Relaxed point defects in InN3Zr2 (R-3m)

Each is one defect in a periodic cell, named by the atoms that it adds and removes. Nearby atoms may have rearranged, and its site needn't be the most stable one. Unless it was free, the lattice is the bulk crystal's, which may come from another functional.

One interstitial H atom (HIn7N21Zr14), relaxed in r2SCAN with the lattice free:
43
Lattice="-1.6426 -8.5134 -0.0436 6.5662 -5.6745 -0.0309 -6.57 -7.5189 9.4606" pbc="T T T"
In 3.261 -11.296 -0.053
In 1.647 -2.793 -0.014
In 1.639 -8.188 0.212
N 1.629 -14.163 2.281
N 0.002 -11.317 2.303
N 3.27 -11.313 2.301
N -1.642 -8.48 2.311
N -0.014 -5.646 2.335
N -1.655 -2.812 2.34
N 1.635 -8.479 2.376
Zr -0.019 -13.213 3.219
Zr 3.276 -13.22 3.212
Zr -1.656 -10.387 3.23
Zr 1.634 -10.394 3.27
Zr -0.02 -7.531 3.277
Zr 3.299 -7.531 3.28
Zr -1.652 -4.704 3.283
N 0 -15.099 4.671
N -4.932 -12.299 4.711
N -1.653 -12.273 4.68
N 1.635 -12.272 4.683
N -3.294 -9.45 4.662
N -0.011 -9.43 4.702
N -1.651 -6.607 4.712
Zr 1.56 -14.188 6.015
Zr -1.575 -8.52 6.047
Zr 0.009 -17.01 6.114
Zr -4.933 -14.152 6.098
Zr -1.665 -14.162 6.114
Zr -3.285 -11.322 6.118
Zr -0.01 -11.338 6.13
N 0.001 -18.912 7.031
N -1.652 -16.072 7.034
N -0.009 -13.233 7.048
N -3.303 -13.226 7.063
N -4.923 -10.357 7.061
N -1.652 -10.363 7.06
N -3.289 -7.586 7.071
H -3.296 -8.347 7.764
In -1.682 -16.009 9.396
In -6.641 -13.111 9.42
In -3.23 -13.092 9.418
In -6.542 -7.533 9.448
